Relaxed structures from a DFT study of interstitial O at the coincidence interface of C54 TiSi2(001) with Ta-terminated WC-type TaN(0001)

They can include metastable forms and reference structures, such as a clean host or a free molecule. Learned potentials proposed many of the starting structures, and made any amorphous part.

A periodic cell (N57OSi84Ta76Ti42), relaxed in r2SCAN with the first 59 atoms held:
260
Lattice="11.873 4.1324 0 2.3153 12.3972 0 0.4343 0.3208 24.1686" pbc="T T T"
Si 9.677 5.184 0.043
Si 1.862 6.778 0.019
Si 11.534 9.243 0.044
Si 6.886 9.517 0.03
Si 9.254 13.651 0
Si 4.654 2.365 0.056
Si 4.646 5.151 0.074
Si 6.914 6.719 0.055
Si 11.966 6.687 0.053
Ti 7.105 4.066 0.214
Ti 4.449 7.797 0.209
Si 2.211 9.549 0.192
Ti 6.93 12.13 0.25
Si 11.642 14.684 0.176
Ti 2.358 3.856 0.275
Ti 9.185 8.05 0.252
Ti 11.47 12.011 0.262
Ti 2.332 12.211 0.251
Si 2.337 1.17 0.476
Si 9.191 10.695 0.472
N 4.454 2.196 20.539
N 1.575 2.393 20.547
N 8.96 4.377 20.502
N 6.085 4.59 20.497
N 3.201 4.788 20.518
N 10.556 6.762 20.51
N 7.686 6.989 20.485
N 4.837 7.207 20.481
N 1.982 7.398 20.511
N 12.201 9.172 20.499
N 9.325 9.377 20.541
N 6.466 9.595 20.469
N 3.54 9.807 20.475
N 8.063 11.978 20.526
N 5.159 12.203 20.525
N 12.563 14.166 20.527
N 9.671 14.342 20.477
N 14.159 16.542 20.509
N 10.945 11.767 20.552
Ta 7.452 3.585 21.884
Ta 4.952 8.907 21.865
Ta 6.556 11.261 21.943
Ta 8.157 13.649 21.947
Ta 4.6 3.892 22.011
Ta 1.677 4.059 21.974
Ta 11.893 5.793 21.985
Ta 8.993 6.063 21.969
Ta 6.201 6.26 21.992
Ta 3.402 6.442 21.974
Ta 10.73 8.451 21.969
Ta 7.803 8.623 21.984
Ta 2.095 9.028 22.011
Ta 12.369 10.837 21.98
Ta 3.634 11.432 21.972
Ta 11.091 13.462 21.982
Ta 12.641 15.888 22.016
Ta 2.965 1.464 22.104
Ta 9.436 11.041 22.095
Si 5.025 10.939 24.163
Ti 3.355 5.931 2.211
Ti 8.179 5.931 2.205
Si 8.242 3.186 2.303
Si 5.745 4.525 2.282
Si 10.536 4.511 2.306
Si 0.97 4.562 2.292
Si 5.79 7.33 2.279
Si 10.56 7.31 2.264
Si 3.288 8.668 2.294
Ti 5.718 10.058 2.277
Si 12.855 11.483 2.324
Ti 8.126 14.203 2.305
Ti 1.022 1.832 2.392
Si 3.483 3.162 2.377
Si 8.048 8.709 2.353
Ti 10.507 10.037 2.394
Si 3.417 11.46 2.376
Si 8.096 11.477 2.42
Si 5.76 12.793 2.421
Si 10.426 12.805 2.401
Ti 12.86 14.196 2.372
Si 3.338 4.562 4.436
Si 8.109 4.556 4.427
Ti 5.752 5.925 4.431
Ti 10.525 5.931 4.426
Si 3.398 7.303 4.424
Si 8.175 7.302 4.406
Si 5.688 8.652 4.408
Si 0.992 0.408 4.47
Ti 3.399 1.81 4.507
Si 1.047 3.23 4.497
Si 5.825 3.21 4.46
Si 10.465 8.636 4.488
Ti 3.344 10.043 4.457
Ti 8.104 10.054 4.491
Ti 12.861 10.066 4.467
Si 5.746 11.418 4.465
Si 10.503 11.455 4.499
Si 8.071 12.841 4.5
Si 12.819 12.808 4.487
Ti 10.473 14.226 4.483
Si 12.864 15.593 4.478
Si 9.271 6.582 6.547
Ti 6.929 7.998 6.517
Si 4.577 9.335 6.534
Si 2.152 2.493 6.623
Si 6.92 2.487 6.636
Ti 4.567 3.874 6.586
Ti 9.327 3.865 6.612
Si 2.223 5.23 6.608
Si 6.977 5.246 6.585
Si 11.735 5.283 6.576
Si 4.506 6.589 6.575
Ti 2.173 7.971 6.591
Ti 11.675 7.995 6.638
Si 9.339 9.389 6.591
Si 2.136 10.748 6.572
Si 11.64 10.745 6.619
Si 6.898 10.789 6.575
Ti 4.544 12.143 6.551
Ti 9.294 12.153 6.612
Si 6.951 13.545 6.615
Si 11.684 13.52 6.604
Si 6.847 6.654 8.632
Si 6.9 9.409 8.604
Si 4.604 10.698 8.578
Si 2.283 1.091 8.679
Si 4.526 2.491 8.723
Si 4.608 5.267 8.731
Si 9.347 5.29 8.735
Si 2.102 6.559 8.74
Ti 9.323 7.953 8.675
Si 2.228 9.418 8.671
Si 9.259 10.737 8.716
Si 9.354 13.547 8.749
Ti 14.024 16.282 8.68
Ti 2.169 3.855 8.826
Ti 6.968 3.898 8.812
Si 11.648 6.579 8.794
Ti 4.521 7.989 8.75
Si 11.69 9.415 8.771
Ti 11.708 12.144 8.767
Ti 6.957 12.154 8.774
Si 11.595 14.851 8.775
Si 3.563 11.401 10.536
Si 7.953 8.667 10.563
Ti 1.215 1.817 10.8
Ti 3.361 5.753 10.831
Ti 7.929 6.103 10.783
Ti 10.239 9.821 10.825
Ti 5.767 10.082 10.804
Ti 12.973 14.249 10.83
Ti 8.12 14.387 10.793
Si 8.939 3.794 10.929
Si 13.299 11.592 10.926
Si 3.431 3.155 10.98
Si 5.759 4.642 10.988
Si 10.36 7.115 11.037
Si 5.663 7.489 11.028
Si 12.537 8.7 11.026
Si 5.823 12.693 11.027
Si 3.477 8.771 11.078
Si 8.102 11.505 11.062
Si 11.23 4.442 11.199
Si 11.004 12.183 11.188
O 9.578 14.314 12.106
Ta 7.824 8.645 13.132
Ta 3.652 11.479 13.127
Ta 3.005 1.508 13.231
Ta 7.418 3.652 13.227
Ta 4.581 3.881 13.235
Ta 9.116 6.03 13.24
Ta 6.177 6.241 13.229
Ta 12.355 10.77 13.223
Ta 1.789 4.049 13.271
Ta 11.967 5.817 13.3
Ta 10.756 8.419 13.274
Ta 4.946 8.878 13.296
Ta 2.033 9.058 13.303
Ta 9.486 11.031 13.269
Ta 6.541 11.257 13.303
Ta 11.05 13.464 13.334
Ta 12.632 15.776 13.313
Ta 3.313 6.526 13.355
Ta 8.158 13.581 13.38
N 4.478 2.188 14.747
N 1.599 2.402 14.739
N 8.94 4.364 14.726
N 6.09 4.585 14.716
N 10.585 6.771 14.746
N 7.718 6.981 14.674
N 12.239 9.135 14.734
N 9.331 9.361 14.696
N 6.453 9.589 14.714
N 3.552 9.819 14.719
N 10.954 11.762 14.736
N 5.157 12.205 14.704
N 14.163 16.536 14.721
N 3.227 4.817 14.751
N 4.849 7.201 14.751
N 1.924 7.414 14.775
N 8.059 11.953 14.773
N 12.557 14.141 14.776
N 9.658 14.376 14.761
Ta 7.831 8.643 16.139
Ta 2.972 1.464 16.175
Ta 7.467 3.644 16.166
Ta 4.592 3.857 16.173
Ta 1.716 4.071 16.179
Ta 11.965 5.816 16.177
Ta 9.084 6.038 16.156
Ta 6.215 6.257 16.154
Ta 3.331 6.47 16.187
Ta 10.707 8.425 16.171
Ta 4.947 8.866 16.164
Ta 2.062 9.081 16.188
Ta 12.321 10.814 16.178
Ta 9.442 11.028 16.178
Ta 6.556 11.251 16.173
Ta 3.672 11.476 16.151
Ta 11.052 13.423 16.198
Ta 8.165 13.639 16.201
Ta 12.66 15.824 16.181
N 4.465 2.19 17.636
N 1.592 2.405 17.633
N 8.966 4.37 17.616
N 6.087 4.585 17.614
N 3.211 4.797 17.628
N 10.583 6.76 17.62
N 7.708 6.982 17.606
N 4.832 7.196 17.612
N 1.946 7.41 17.632
N 12.205 9.15 17.627
N 9.323 9.37 17.619
N 6.448 9.588 17.607
N 3.559 9.813 17.612
N 10.938 11.754 17.635
N 8.06 11.971 17.633
N 5.168 12.201 17.621
N 12.553 14.155 17.636
N 9.67 14.369 17.629
N 14.164 16.547 17.621
Ta 4.945 8.866 19.047
Ta 2.965 1.466 19.099
Ta 7.467 3.64 19.058
Ta 4.585 3.855 19.08
Ta 1.706 4.073 19.083
Ta 11.957 5.818 19.08
Ta 9.082 6.038 19.064
Ta 6.204 6.253 19.057
Ta 3.33 6.464 19.074
Ta 10.7 8.431 19.076
Ta 7.827 8.652 19.058
Ta 2.061 9.081 19.078
Ta 12.323 10.818 19.082
Ta 9.444 11.035 19.098
Ta 6.557 11.258 19.068
Ta 3.671 11.477 19.066
Ta 11.055 13.422 19.084
Ta 8.168 13.641 19.079
Ta 12.663 15.822 19.079

A periodic cell (N57OSi84Ta76Ti42), relaxed in r2SCAN with the first 59 atoms held:
260
Lattice="11.873 4.1324 0 2.3153 12.3972 0 0.4343 0.3208 24.1686" pbc="T T T"
Si 9.677 5.184 0.043
Si 1.862 6.778 0.019
Si 11.534 9.243 0.044
Si 6.886 9.517 0.03
Si 9.254 13.651 0
Si 4.654 2.365 0.056
Si 4.646 5.151 0.074
Si 6.914 6.719 0.055
Si 11.966 6.687 0.053
Ti 7.105 4.066 0.214
Ti 4.449 7.797 0.209
Si 2.211 9.549 0.192
Ti 6.93 12.13 0.25
Si 11.642 14.684 0.176
Ti 2.358 3.856 0.275
Ti 9.185 8.05 0.252
Ti 11.47 12.011 0.262
Ti 2.332 12.211 0.251
Si 2.337 1.17 0.476
Si 9.191 10.695 0.472
N 4.454 2.196 20.539
N 1.575 2.393 20.547
N 8.96 4.377 20.502
N 6.085 4.59 20.497
N 3.201 4.788 20.518
N 10.556 6.762 20.51
N 7.686 6.989 20.485
N 4.837 7.207 20.481
N 1.982 7.398 20.511
N 12.201 9.172 20.499
N 9.325 9.377 20.541
N 6.466 9.595 20.469
N 3.54 9.807 20.475
N 8.063 11.978 20.526
N 5.159 12.203 20.525
N 12.563 14.166 20.527
N 9.671 14.342 20.477
N 14.159 16.542 20.509
N 10.945 11.767 20.552
Ta 7.452 3.585 21.884
Ta 4.952 8.907 21.865
Ta 6.556 11.261 21.943
Ta 8.157 13.649 21.947
Ta 4.6 3.892 22.011
Ta 1.677 4.059 21.974
Ta 11.893 5.793 21.985
Ta 8.993 6.063 21.969
Ta 6.201 6.26 21.992
Ta 3.402 6.442 21.974
Ta 10.73 8.451 21.969
Ta 7.803 8.623 21.984
Ta 2.095 9.028 22.011
Ta 12.369 10.837 21.98
Ta 3.634 11.432 21.972
Ta 11.091 13.462 21.982
Ta 12.641 15.888 22.016
Ta 2.965 1.464 22.104
Ta 9.436 11.041 22.095
Si 5.025 10.939 24.163
Ti 3.368 5.94 2.216
Ti 8.191 5.947 2.207
Si 8.261 3.203 2.301
Si 5.76 4.543 2.288
Si 10.551 4.529 2.311
Si 0.983 4.572 2.29
Si 5.803 7.344 2.283
Si 10.575 7.32 2.264
Si 3.304 8.678 2.296
Ti 5.734 10.071 2.282
Si 12.867 11.497 2.319
Ti 8.141 14.221 2.307
Ti 1.037 1.844 2.393
Si 3.496 3.177 2.381
Si 8.062 8.716 2.358
Ti 10.521 10.05 2.388
Si 3.431 11.473 2.374
Si 8.109 11.495 2.417
Si 5.775 12.812 2.423
Si 10.443 12.82 2.4
Ti 12.877 14.211 2.368
Si 8.139 4.573 4.43
Ti 5.79 5.944 4.441
Ti 10.555 5.95 4.438
Si 3.441 7.317 4.425
Si 8.21 7.317 4.421
Si 5.724 8.667 4.421
Si 1.032 0.424 4.474
Ti 3.435 1.828 4.517
Si 1.089 3.243 4.493
Si 5.853 3.233 4.468
Si 3.38 4.575 4.454
Si 10.495 8.654 4.479
Ti 3.383 10.055 4.455
Ti 8.136 10.07 4.483
Ti 12.903 10.078 4.456
Si 5.774 11.439 4.466
Si 10.532 11.468 4.483
Si 12.858 12.826 4.476
Si 8.096 12.859 4.498
Ti 10.501 14.244 4.481
Si 12.901 15.606 4.474
Ti 6.968 8.016 6.541
Si 2.194 2.527 6.637
Si 6.959 2.539 6.628
Ti 4.611 3.894 6.617
Ti 9.377 3.897 6.599
Si 2.269 5.267 6.624
Si 7.034 5.271 6.6
Si 11.781 5.304 6.567
Si 4.549 6.61 6.59
Si 9.313 6.603 6.587
Ti 2.215 7.99 6.579
Ti 11.72 8.022 6.615
Si 4.619 9.373 6.557
Si 9.377 9.407 6.584
Si 2.18 10.758 6.564
Si 6.94 10.822 6.555
Si 11.687 10.764 6.576
Ti 4.588 12.166 6.569
Ti 9.334 12.19 6.59
Si 11.731 13.543 6.582
Si 6.997 13.578 6.631
Si 6.97 9.492 8.599
Si 4.607 10.733 8.629
Si 2.34 1.13 8.699
Si 6.913 6.657 8.673
Ti 9.374 7.998 8.701
Si 2.263 9.411 8.663
Si 11.757 9.441 8.71
Si 9.271 10.769 8.65
Ti 11.713 12.154 8.693
Si 9.398 13.576 8.743
Si 11.702 14.877 8.741
Ti 14.066 16.302 8.659
Si 4.598 2.498 8.794
Ti 7.032 3.915 8.844
Si 4.647 5.302 8.761
Si 9.426 5.255 8.792
Si 2.152 6.638 8.772
Si 11.714 6.622 8.756
Ti 4.581 8.015 8.76
Ti 6.967 12.17 8.755
Ti 2.218 3.889 8.852
Si 7.846 8.528 10.553
Si 3.486 11.468 10.577
Ti 10.447 10.096 10.72
Ti 1.192 1.793 10.804
Ti 3.326 5.767 10.847
Ti 8.038 6.03 10.813
Ti 5.808 10.066 10.824
Si 10.464 12.716 10.841
Ti 13.047 14.294 10.801
Si 12.924 11.653 10.899
Ti 8.31 14.471 10.861
Si 3.473 3.105 11
Si 8.535 3.16 11.028
Si 10.848 4.566 11.027
Si 5.748 4.694 11.01
Si 10.514 7.021 10.999
Si 3.423 8.687 11.043
Si 12.575 8.773 11.043
Si 5.686 12.663 11.03
Si 5.61 7.426 11.056
Si 8.043 11.831 11.106
O 9.328 9.383 12.131
Ta 3.658 11.462 13.131
Ta 2.982 1.507 13.246
Ta 4.59 3.867 13.248
Ta 7.766 8.614 13.216
Ta 12.36 10.747 13.228
Ta 11.024 13.487 13.217
Ta 7.383 3.664 13.271
Ta 1.788 4.044 13.279
Ta 11.946 5.792 13.283
Ta 9.114 6.025 13.273
Ta 6.172 6.22 13.261
Ta 10.739 8.411 13.262
Ta 4.916 8.863 13.298
Ta 2.009 9.028 13.257
Ta 9.453 11.064 13.28
Ta 6.524 11.26 13.291
Ta 12.597 15.783 13.261
Ta 3.325 6.497 13.38
Ta 8.14 13.599 13.352
N 1.583 2.389 14.739
N 8.939 4.361 14.736
N 10.588 6.775 14.744
N 7.698 6.973 14.707
N 12.225 9.12 14.729
N 9.311 9.361 14.723
N 6.435 9.575 14.722
N 3.535 9.809 14.713
N 10.935 11.765 14.708
N 5.151 12.199 14.708
N 12.539 14.14 14.728
N 9.657 14.374 14.736
N 14.149 16.526 14.7
N 4.466 2.196 14.755
N 6.067 4.588 14.755
N 3.216 4.805 14.768
N 4.837 7.194 14.771
N 1.91 7.404 14.761
N 8.061 11.954 14.762
Ta 3.661 11.47 16.145
Ta 2.964 1.459 16.177
Ta 7.463 3.638 16.171
Ta 4.579 3.853 16.187
Ta 1.705 4.065 16.182
Ta 11.959 5.809 16.172
Ta 9.08 6.034 16.166
Ta 6.203 6.254 16.176
Ta 3.318 6.467 16.194
Ta 10.7 8.421 16.171
Ta 7.819 8.641 16.161
Ta 4.934 8.864 16.169
Ta 2.048 9.078 16.17
Ta 12.307 10.814 16.17
Ta 9.434 11.03 16.179
Ta 6.549 11.25 16.17
Ta 11.043 13.422 16.166
Ta 8.164 13.64 16.19
Ta 12.654 15.817 16.165
N 4.46 2.186 17.637
N 1.585 2.401 17.634
N 8.965 4.365 17.615
N 6.082 4.581 17.623
N 3.201 4.795 17.635
N 10.579 6.758 17.622
N 7.703 6.979 17.617
N 4.822 7.195 17.62
N 1.936 7.411 17.626
N 12.197 9.149 17.626
N 9.32 9.37 17.621
N 6.44 9.589 17.612
N 3.548 9.81 17.608
N 10.933 11.758 17.626
N 8.054 11.972 17.629
N 5.162 12.197 17.619
N 12.545 14.152 17.62
N 9.667 14.364 17.623
N 14.158 16.542 17.615
Ta 4.939 8.866 19.049
Ta 2.962 1.464 19.099
Ta 7.466 3.637 19.059
Ta 4.581 3.853 19.084
Ta 1.701 4.072 19.084
Ta 11.955 5.816 19.079
Ta 9.081 6.035 19.067
Ta 6.2 6.251 19.064
Ta 3.324 6.463 19.076
Ta 10.697 8.43 19.077
Ta 7.824 8.652 19.063
Ta 2.056 9.081 19.072
Ta 12.318 10.819 19.079
Ta 9.441 11.037 19.097
Ta 6.554 11.258 19.068
Ta 3.667 11.475 19.063
Ta 11.053 13.422 19.075
Ta 8.166 13.64 19.077
Ta 12.661 15.819 19.073

A periodic cell (N57OSi84Ta76Ti42), relaxed in r2SCAN with the first 59 atoms held:
260
Lattice="11.873 4.1324 0 2.3153 12.3972 0 0.4343 0.3208 24.1686" pbc="T T T"
Si 9.677 5.184 0.043
Si 1.862 6.778 0.019
Si 11.534 9.243 0.044
Si 6.886 9.517 0.03
Si 9.254 13.651 0
Si 4.654 2.365 0.056
Si 4.646 5.151 0.074
Si 6.914 6.719 0.055
Si 11.966 6.687 0.053
Ti 7.105 4.066 0.214
Ti 4.449 7.797 0.209
Si 2.211 9.549 0.192
Ti 6.93 12.13 0.25
Si 11.642 14.684 0.176
Ti 2.358 3.856 0.275
Ti 9.185 8.05 0.252
Ti 11.47 12.011 0.262
Ti 2.332 12.211 0.251
Si 2.337 1.17 0.476
Si 9.191 10.695 0.472
N 4.454 2.196 20.539
N 1.575 2.393 20.547
N 8.96 4.377 20.502
N 6.085 4.59 20.497
N 3.201 4.788 20.518
N 10.556 6.762 20.51
N 7.686 6.989 20.485
N 4.837 7.207 20.481
N 1.982 7.398 20.511
N 12.201 9.172 20.499
N 9.325 9.377 20.541
N 6.466 9.595 20.469
N 3.54 9.807 20.475
N 8.063 11.978 20.526
N 5.159 12.203 20.525
N 12.563 14.166 20.527
N 9.671 14.342 20.477
N 14.159 16.542 20.509
N 10.945 11.767 20.552
Ta 7.452 3.585 21.884
Ta 4.952 8.907 21.865
Ta 6.556 11.261 21.943
Ta 8.157 13.649 21.947
Ta 4.6 3.892 22.011
Ta 1.677 4.059 21.974
Ta 11.893 5.793 21.985
Ta 8.993 6.063 21.969
Ta 6.201 6.26 21.992
Ta 3.402 6.442 21.974
Ta 10.73 8.451 21.969
Ta 7.803 8.623 21.984
Ta 2.095 9.028 22.011
Ta 12.369 10.837 21.98
Ta 3.634 11.432 21.972
Ta 11.091 13.462 21.982
Ta 12.641 15.888 22.016
Ta 2.965 1.464 22.104
Ta 9.436 11.041 22.095
Si 5.025 10.939 24.163
Ti 3.36 5.92 2.216
Ti 8.182 5.927 2.204
Si 8.248 3.182 2.301
Si 5.749 4.519 2.286
Si 10.542 4.508 2.308
Si 0.975 4.553 2.294
Si 5.794 7.322 2.28
Si 10.566 7.302 2.265
Si 3.293 8.659 2.295
Ti 5.724 10.052 2.281
Si 12.857 11.474 2.321
Ti 8.132 14.198 2.309
Ti 1.026 1.825 2.395
Si 3.486 3.156 2.384
Si 8.055 8.698 2.359
Ti 10.512 10.029 2.392
Si 3.424 11.456 2.374
Si 8.099 11.473 2.421
Si 5.763 12.789 2.425
Si 10.434 12.796 2.404
Ti 12.866 14.191 2.367
Si 8.123 4.549 4.42
Ti 5.773 5.917 4.436
Ti 10.544 5.923 4.436
Si 3.425 7.289 4.425
Si 8.197 7.293 4.413
Si 5.713 8.641 4.412
Si 1.016 0.4 4.476
Ti 3.423 1.8 4.521
Si 1.074 3.22 4.504
Si 5.84 3.204 4.473
Si 3.362 4.548 4.457
Si 10.485 8.624 4.486
Ti 3.371 10.032 4.451
Ti 8.122 10.044 4.491
Ti 12.887 10.052 4.463
Si 5.772 11.41 4.472
Si 10.522 11.443 4.494
Si 8.088 12.83 4.506
Si 12.847 12.799 4.476
Ti 10.492 14.22 4.481
Si 12.892 15.581 4.469
Ti 6.946 7.971 6.531
Si 4.595 9.312 6.532
Si 2.172 2.486 6.643
Si 6.943 2.484 6.633
Ti 4.591 3.85 6.622
Ti 9.354 3.853 6.58
Si 2.242 5.225 6.632
Si 7.002 5.229 6.596
Si 11.764 5.276 6.583
Si 9.288 6.547 6.571
Si 4.527 6.564 6.586
Ti 2.195 7.95 6.581
Ti 11.693 7.976 6.641
Si 9.358 9.367 6.584
Si 2.17 10.729 6.564
Si 11.669 10.717 6.595
Si 6.919 10.757 6.585
Ti 4.573 12.129 6.561
Ti 9.318 12.139 6.609
Si 6.983 13.529 6.635
Si 11.711 13.499 6.581
Si 6.951 9.37 8.637
Si 4.643 10.665 8.582
Si 2.337 1.079 8.691
Si 9.382 5.221 8.747
Si 6.878 6.613 8.655
Ti 9.345 7.946 8.681
Si 2.261 9.372 8.658
Si 9.265 10.704 8.678
Ti 11.698 12.12 8.7
Si 11.735 14.855 8.709
Ti 14.07 16.263 8.68
Si 4.589 2.454 8.794
Ti 6.999 3.858 8.829
Si 4.628 5.258 8.764
Si 2.116 6.591 8.765
Si 11.671 6.586 8.818
Ti 4.56 7.97 8.755
Si 11.698 9.409 8.765
Ti 6.978 12.118 8.774
Si 9.396 13.512 8.766
Ti 2.201 3.856 8.855
Si 3.64 11.412 10.539
Si 8.022 8.606 10.602
Ti 1.254 1.817 10.801
Ti 7.995 5.968 10.81
Ti 10.288 9.908 10.824
Ti 5.783 10.046 10.812
Ti 13.064 14.271 10.792
Ti 3.287 5.726 10.856
Si 12.92 11.616 10.891
Si 10.425 12.537 10.902
Ti 8.277 14.399 10.866
Si 3.507 3.095 10.997
Si 5.719 4.642 11.003
Si 10.364 7.151 11.044
Si 5.673 7.435 11.029
Si 5.829 12.694 11.036
Si 10.736 15.22 10.953
Si 11.289 4.37 11.148
Si 3.421 8.576 11.058
Si 12.556 8.813 11.068
Si 8.068 11.549 11.09
O 8.784 4.433 12.013
Ta 7.822 8.658 13.149
Ta 3.652 11.488 13.121
Ta 2.99 1.509 13.241
Ta 12.353 10.765 13.235
Ta 11.022 13.482 13.208
Ta 7.354 3.662 13.291
Ta 4.575 3.873 13.257
Ta 1.786 4.058 13.282
Ta 11.947 5.835 13.267
Ta 9.094 6.08 13.298
Ta 6.151 6.253 13.254
Ta 10.751 8.459 13.275
Ta 4.937 8.879 13.293
Ta 2.014 9.038 13.261
Ta 9.478 11.07 13.273
Ta 6.539 11.254 13.305
Ta 12.59 15.803 13.273
Ta 3.33 6.515 13.375
Ta 8.137 13.579 13.363
N 1.584 2.401 14.736
N 8.937 4.377 14.74
N 10.573 6.785 14.749
N 7.706 6.998 14.7
N 12.237 9.142 14.744
N 9.328 9.381 14.701
N 6.444 9.591 14.718
N 3.542 9.821 14.705
N 10.947 11.772 14.722
N 5.149 12.209 14.702
N 12.542 14.153 14.722
N 9.653 14.382 14.731
N 14.136 16.537 14.683
N 4.463 2.198 14.755
N 6.066 4.59 14.752
N 3.217 4.817 14.771
N 4.843 7.208 14.769
N 1.922 7.417 14.766
N 8.056 11.948 14.773
Ta 7.825 8.653 16.148
Ta 3.66 11.479 16.138
Ta 2.962 1.466 16.176
Ta 7.46 3.644 16.175
Ta 4.58 3.86 16.189
Ta 1.708 4.073 16.185
Ta 11.955 5.819 16.166
Ta 9.08 6.046 16.172
Ta 6.207 6.263 16.171
Ta 3.323 6.476 16.195
Ta 10.703 8.433 16.173
Ta 4.938 8.874 16.165
Ta 2.053 9.089 16.168
Ta 12.316 10.824 16.176
Ta 9.438 11.036 16.178
Ta 6.549 11.257 16.174
Ta 11.047 13.43 16.164
Ta 8.162 13.645 16.191
Ta 12.653 15.827 16.165
N 4.46 2.19 17.637
N 1.584 2.406 17.633
N 8.965 4.371 17.616
N 6.082 4.588 17.624
N 3.203 4.8 17.636
N 10.581 6.764 17.623
N 7.702 6.988 17.615
N 4.826 7.202 17.619
N 1.941 7.418 17.629
N 12.2 9.155 17.628
N 9.321 9.376 17.622
N 6.442 9.594 17.61
N 3.551 9.817 17.606
N 10.936 11.764 17.626
N 8.055 11.977 17.63
N 5.161 12.203 17.619
N 12.546 14.158 17.619
N 9.668 14.368 17.624
N 14.158 16.549 17.613
Ta 4.941 8.87 19.047
Ta 2.962 1.466 19.099
Ta 7.466 3.64 19.059
Ta 4.582 3.856 19.084
Ta 1.702 4.075 19.085
Ta 11.955 5.819 19.078
Ta 9.081 6.039 19.068
Ta 6.201 6.255 19.062
Ta 3.326 6.467 19.076
Ta 10.698 8.434 19.077
Ta 7.825 8.656 19.061
Ta 2.058 9.084 19.072
Ta 12.32 10.822 19.08
Ta 9.442 11.039 19.097
Ta 6.554 11.261 19.068
Ta 3.667 11.479 19.062
Ta 11.053 13.425 19.075
Ta 8.166 13.643 19.077
Ta 12.661 15.822 19.073
